Relaxed structures from a DFT study of atomic F adsorbed on Al/Ir-terminated IrAl(110)

They can include metastable forms and reference structures, such as a clean host or a free molecule. Learned potentials proposed many of the starting structures, and made any amorphous part.

A slab (Al32FIr32), relaxed in rev-vdW-DF2 with the first 32 atoms held:
65
Lattice="10.4141 0 0 -3.4714 9.8185 0 0 0 22.5" pbc="T T F"
Ir 0.868 1.227 6
Al 3.471 1.227 6
Ir 6.075 1.227 6
Al 8.678 1.227 6
Al 0 3.682 6
Ir 2.603 3.682 6
Al 5.207 3.682 6
Ir 7.81 3.682 6
Ir -0.868 6.136 6
Al 1.736 6.136 6
Ir 4.339 6.136 6
Al 6.943 6.136 6
Al -1.736 8.591 6
Ir 0.868 8.591 6
Al 3.471 8.591 6
Ir 6.075 8.591 6
Al 0 0 8.126
Ir 2.603 0 8.126
Al 5.207 0 8.126
Ir 7.81 0 8.126
Ir -0.868 2.455 8.126
Al 1.736 2.455 8.126
Ir 4.339 2.455 8.126
Al 6.943 2.455 8.126
Al -1.736 4.909 8.126
Ir 0.868 4.909 8.126
Al 3.471 4.909 8.126
Ir 6.075 4.909 8.126
Ir -2.603 7.364 8.126
Al 0 7.364 8.126
Ir 2.603 7.364 8.126
Al 5.207 7.364 8.126
Ir 0.881 1.218 10.184
Ir 6.076 1.23 10.199
Ir 2.603 3.682 10.196
Ir -0.87 6.134 10.199
Ir 4.326 6.146 10.186
Ir 0.867 8.591 10.197
Ir 6.074 8.592 10.196
Al 3.475 1.226 10.275
Al 8.674 1.224 10.256
Al 0.001 3.687 10.255
Al 5.204 3.676 10.255
Ir 7.808 3.683 10.277
Al 1.731 6.138 10.276
Al 6.947 6.141 10.256
Al -1.733 8.588 10.275
Al 3.468 8.595 10.275
Ir -0.748 2.37 12.232
Ir 5.944 5.002 12.232
Ir 7.808 0.025 12.274
Ir 4.36 2.46 12.272
Ir 0.843 4.904 12.274
Ir 7.812 7.342 12.272
Ir 2.588 7.375 12.28
Ir -0.855 9.809 12.28
Al 5.212 0.009 12.541
Al 1.786 2.45 12.54
Al 3.413 4.915 12.539
Al -0.007 7.357 12.541
Al 5.183 7.417 12.539
Al -3.45 9.772 12.54
Al 6.956 2.474 12.571
Al 8.665 4.892 12.57
F 7.771 3.711 13.851

A slab (Al32FIr32), relaxed in rev-vdW-DF2 with the first 32 atoms held:
65
Lattice="10.4141 0 0 -3.4714 9.8185 0 0 0 22.5" pbc="T T F"
Ir 0.868 1.227 6
Al 3.471 1.227 6
Ir 6.075 1.227 6
Al 8.678 1.227 6
Al 0 3.682 6
Ir 2.603 3.682 6
Al 5.207 3.682 6
Ir 7.81 3.682 6
Ir -0.868 6.136 6
Al 1.736 6.136 6
Ir 4.339 6.136 6
Al 6.943 6.136 6
Al -1.736 8.591 6
Ir 0.868 8.591 6
Al 3.471 8.591 6
Ir 6.075 8.591 6
Al 0 0 8.126
Ir 2.603 0 8.126
Al 5.207 0 8.126
Ir 7.81 0 8.126
Ir -0.868 2.455 8.126
Al 1.736 2.455 8.126
Ir 4.339 2.455 8.126
Al 6.943 2.455 8.126
Al -1.736 4.909 8.126
Ir 0.868 4.909 8.126
Al 3.471 4.909 8.126
Ir 6.075 4.909 8.126
Ir -2.603 7.364 8.126
Al 0 7.364 8.126
Ir 2.603 7.364 8.126
Al 5.207 7.364 8.126
Ir 0.87 1.231 10.201
Ir 6.075 1.225 10.194
Ir 2.601 3.678 10.201
Ir 7.81 3.683 10.194
Ir -0.869 6.136 10.194
Ir 4.338 6.135 10.197
Ir 0.87 8.591 10.194
Ir 6.076 8.593 10.197
Al 3.472 1.227 10.271
Al 8.683 1.228 10.269
Al 0 3.682 10.271
Al 5.203 3.68 10.268
Al 1.736 6.132 10.269
Al 6.928 6.147 10.277
Al -1.735 8.595 10.268
Al 3.486 8.58 10.277
Ir 2.61 0.001 12.275
Ir 4.34 2.448 12.275
Ir -0.868 2.46 12.275
Ir 0.863 4.907 12.275
Ir 6.062 4.911 12.262
Ir -2.608 7.374 12.261
Ir 2.612 7.352 12.264
Ir 4.352 9.815 12.263
Al 0.003 0.004 12.512
Al 1.736 2.454 12.532
Al 6.943 2.454 12.506
Al 3.469 4.905 12.512
Al 8.674 4.912 12.502
Al 0.002 7.364 12.506
Al 1.741 9.814 12.502
Al 5.209 7.363 13.004
F 5.211 7.364 14.694

A slab (Al32FIr32), relaxed in rev-vdW-DF2 with the first 32 atoms held:
65
Lattice="10.4141 0 0 -3.4714 9.8185 0 0 0 22.5" pbc="T T F"
Ir 0.868 1.227 6
Al 3.471 1.227 6
Ir 6.075 1.227 6
Al 8.678 1.227 6
Al 0 3.682 6
Ir 2.603 3.682 6
Al 5.207 3.682 6
Ir 7.81 3.682 6
Ir -0.868 6.136 6
Al 1.736 6.136 6
Ir 4.339 6.136 6
Al 6.943 6.136 6
Al -1.736 8.591 6
Ir 0.868 8.591 6
Al 3.471 8.591 6
Ir 6.075 8.591 6
Al 0 0 8.126
Ir 2.603 0 8.126
Al 5.207 0 8.126
Ir 7.81 0 8.126
Ir -0.868 2.455 8.126
Al 1.736 2.455 8.126
Ir 4.339 2.455 8.126
Al 6.943 2.455 8.126
Al -1.736 4.909 8.126
Ir 0.868 4.909 8.126
Al 3.471 4.909 8.126
Ir 6.075 4.909 8.126
Ir -2.603 7.364 8.126
Al 0 7.364 8.126
Ir 2.603 7.364 8.126
Al 5.207 7.364 8.126
Ir 0.868 1.226 10.194
Ir 6.077 1.231 10.201
Ir 2.603 3.684 10.194
Ir 7.808 3.679 10.201
Ir -0.87 6.135 10.197
Ir 4.337 6.137 10.194
Ir 0.868 8.593 10.197
Ir 6.076 8.592 10.194
Al 3.475 1.229 10.269
Al 8.678 1.227 10.272
Al -0.004 3.681 10.268
Al 5.206 3.683 10.271
Al 1.721 6.147 10.278
Al 6.942 6.132 10.269
Al -1.721 8.581 10.276
Al 3.47 8.596 10.268
Ir 7.816 0.001 12.275
Ir -0.867 2.45 12.275
Ir 4.339 2.462 12.275
Ir 0.854 4.911 12.263
Ir 6.068 4.907 12.275
Ir -2.598 7.354 12.262
Ir 2.597 7.376 12.263
Ir -0.857 9.817 12.261
Al 5.209 0.006 12.512
Al 1.736 2.456 12.507
Al 6.943 2.455 12.532
Al 3.465 4.914 12.503
Al 8.675 4.907 12.512
Al 5.206 7.363 12.507
Al -3.468 9.816 12.5
Al 0 7.364 13.002
F -0.006 7.372 14.691

A slab (Al32FIr32), relaxed in rev-vdW-DF2 with the first 32 atoms held:
65
Lattice="10.4141 0 0 -3.4714 9.8185 0 0 0 22.5" pbc="T T F"
Ir 0.868 1.227 6
Al 3.471 1.227 6
Ir 6.075 1.227 6
Al 8.678 1.227 6
Al 0 3.682 6
Ir 2.603 3.682 6
Al 5.207 3.682 6
Ir 7.81 3.682 6
Ir -0.868 6.136 6
Al 1.736 6.136 6
Ir 4.339 6.136 6
Al 6.943 6.136 6
Al -1.736 8.591 6
Ir 0.868 8.591 6
Al 3.471 8.591 6
Ir 6.075 8.591 6
Al 0 0 8.126
Ir 2.603 0 8.126
Al 5.207 0 8.126
Ir 7.81 0 8.126
Ir -0.868 2.455 8.126
Al 1.736 2.455 8.126
Ir 4.339 2.455 8.126
Al 6.943 2.455 8.126
Al -1.736 4.909 8.126
Ir 0.868 4.909 8.126
Al 3.471 4.909 8.126
Ir 6.075 4.909 8.126
Ir -2.603 7.364 8.126
Al 0 7.364 8.126
Ir 2.603 7.364 8.126
Al 5.207 7.364 8.126
Ir 0.865 1.224 10.201
Ir 6.074 1.229 10.194
Ir 2.602 3.681 10.197
Ir 7.808 3.682 10.194
Ir -0.867 6.137 10.194
Ir 4.34 6.138 10.197
Ir 0.868 8.59 10.194
Ir 6.077 8.595 10.201
Al 3.467 1.226 10.269
Al 8.678 1.228 10.271
Al 0 3.678 10.268
Al 5.192 3.693 10.277
Al 1.75 6.126 10.277
Al 6.942 6.141 10.269
Al -1.736 8.591 10.272
Al 3.475 8.593 10.268
Ir 7.81 0.007 12.275
Ir 4.325 2.458 12.263
Ir 9.54 2.453 12.275
Ir 0.873 4.898 12.262
Ir 6.068 4.921 12.263
Ir -2.599 7.367 12.275
Ir 2.614 7.364 12.262
Ir -0.869 9.813 12.275
Al -0.001 0.001 12.532
Al 5.206 0.002 12.506
Al 1.732 2.451 12.512
Al 6.937 2.458 12.503
Al 8.677 4.91 12.506
Al 0.003 7.361 12.5
Al 5.209 7.368 12.512
Al 3.471 4.91 13
F 3.465 4.923 14.69
